Relaxed surfaces of SnAsGe6 (P-3m1)

Miller indices refer to the conventional cell with roughly a = 4.0 Å, c = 27.6 Å. A slab's termination, or an adsorbate's site, needn't be the most stable one. Unless it was free, the lattice is the bulk crystal's, which may come from another functional.

A (0001) slab (2 As, 12 Ge and 2 Sn atoms), relaxed in r2SCAN+rVV10:
16
Lattice="4.0486 0 0 -2.0243 3.5062 0 0 0 38.8142" pbc="T T F"
Sn 0 2.337 7.127
As 0 0 8.465
Ge 0 0 10.893
Ge 2.024 1.169 11.678
Ge 2.024 1.169 14.131
Ge 0 2.337 14.932
Ge 0 2.337 17.383
Ge 0 0 18.182
Ge 0 0 20.633
Ge 2.024 1.169 21.431
Ge 2.024 1.169 23.882
Ge 0 2.337 24.683
Ge 0 2.337 27.136
Ge 0 0 27.922
As 0 0 30.349
Sn 2.024 1.169 31.687
